Relaxed structures: I4/mmm Ba2ZrS4(001) on Fm-3m Rb2TeCl6(100)

2 cells of Ba2ZrS4(001) on 1 of Rb2TeCl6(100), with [110] along [011]; the film is strained by +2.3% and +2.3% in the plane and −1.0% along its normal. The learned potential PET-MAD placed the film on the substrate, for up to three pairs of terminations. DFT then relaxed up to 6 Å on each side of the interface, with the rest of the substrate held and the rest of the film rigid, and the same atoms of each slab alone.

The interface (12 Ba, 24 Cl, 8 Rb, 24 S, 4 Te and 6 Zr atoms), relaxed in r2SCAN+rVV10:
78
Lattice="7.1728 0 0 0 7.1728 0 0 0 57.6" pbc="T T F"
Cl 3.582 3.591 6.787
Rb 3.583 0.004 7.386
Te 3.588 3.587 9.383
Cl 1.797 1.772 9.483
Cl 5.373 1.769 9.484
Cl 1.802 5.398 9.488
Cl 5.374 5.399 9.484
Cl 3.589 3.584 11.92
Rb 0.004 3.582 11.966
Cl 0 7.171 12.005
Rb 3.587 7.17 12.053
Te 0 0 14.557
Cl 1.796 1.796 14.557
Cl 5.376 1.796 14.557
Cl 1.796 5.376 14.557
Cl 5.376 5.376 14.557
Cl 0 0 17.097
Rb 3.586 0 17.093
Rb 0 3.586 17.093
Cl 3.586 3.586 17.088
Cl 1.79 1.79 19.629
Cl 5.383 1.79 19.629
Te 3.586 3.586 19.629
Cl 1.79 5.383 19.629
Cl 5.383 5.383 19.629
Cl 7.162 0 22.237
Cl 3.591 3.58 22.159
Rb 7.17 3.579 22.152
Rb 3.586 7.171 22.227
Cl 1.783 1.799 24.63
Cl 1.781 5.352 24.612
Cl 5.39 5.355 24.634
Cl 5.389 1.797 24.651
Te 0.002 7.161 24.724
Rb 0 3.578 26.86
Cl 0.058 7.12 27.382
S 3.679 0.188 30.12
S 6.946 3.466 30.082
Ba 6.988 0.094 30.494
Ba 3.654 3.447 30.578
S 1.737 5.369 32.532
S 1.723 1.795 32.645
Zr 7.115 3.585 32.65
Zr 3.522 7.165 32.609
S 5.319 5.376 32.651
S 5.321 1.8 32.773
Ba 7.115 0.011 34.846
Ba 3.528 3.597 34.846
S 3.524 0.012 35.214
S 7.11 3.598 35.214
S 7.112 0.009 37.903
S 3.526 3.595 37.903
Ba 3.526 0.011 38.273
Ba 7.113 3.598 38.273
Zr 7.113 0.013 40.46
S 1.734 1.804 40.459
S 5.316 1.803 40.461
Zr 3.526 3.599 40.46
S 1.73 5.389 40.461
S 5.321 5.39 40.459
Ba 3.528 0.011 42.648
Ba 7.115 3.597 42.648
S 7.11 0.012 43.016
S 3.524 3.598 43.016
S 3.526 0.009 45.705
S 7.112 3.595 45.705
Ba 7.113 0.011 46.075
Ba 3.526 3.598 46.075
Zr 3.536 0.013 48.3
S 1.735 1.802 48.264
S 5.323 1.802 48.264
Zr 7.123 3.599 48.3
S 1.736 5.388 48.264
S 5.321 5.389 48.264
Ba 7.129 0.009 50.347
Ba 3.543 3.596 50.347
S 3.513 0.003 50.811
S 7.099 3.59 50.811

The strained slab of I4/mmm Ba2ZrS4(001) alone (12 Ba, 24 S and 6 Zr atoms), relaxed in r2SCAN+rVV10:
42
Lattice="7.1728 0 0 0 7.1728 0 0 0 34.56" pbc="T T F"
S 3.714 0.175 6.923
S 6.927 3.413 6.923
Ba 6.969 0.139 7.364
Ba 3.681 3.45 7.364
S 1.737 5.38 9.331
Zr 7.12 3.591 9.435
Zr 3.526 7.171 9.435
S 1.736 1.795 9.459
S 5.323 5.381 9.469
S 5.323 1.794 9.609
Ba 7.117 0.002 11.661
Ba 3.531 3.588 11.661
S 3.526 0.002 12.03
S 7.113 3.589 12.03
S 7.115 0 14.718
S 3.528 3.586 14.718
Ba 3.529 0.002 15.088
Ba 7.115 3.588 15.088
Zr 7.115 0.004 17.275
S 1.737 1.794 17.274
S 5.319 1.794 17.276
Zr 3.529 3.59 17.275
S 1.732 5.38 17.276
S 5.323 5.381 17.274
Ba 3.531 0.002 19.463
Ba 7.117 3.588 19.463
S 7.113 0.002 19.831
S 3.526 3.589 19.831
S 3.528 0 22.52
S 7.115 3.586 22.52
Ba 7.115 0.002 22.89
Ba 3.529 3.588 22.89
Zr 3.539 0.004 25.115
S 1.738 1.793 25.079
S 5.325 1.793 25.08
Zr 7.125 3.59 25.115
S 1.739 5.379 25.08
S 5.324 5.379 25.079
Ba 7.131 0 27.162
Ba 3.545 3.587 27.162
S 7.101 3.58 27.626
S 3.515 7.167 27.626
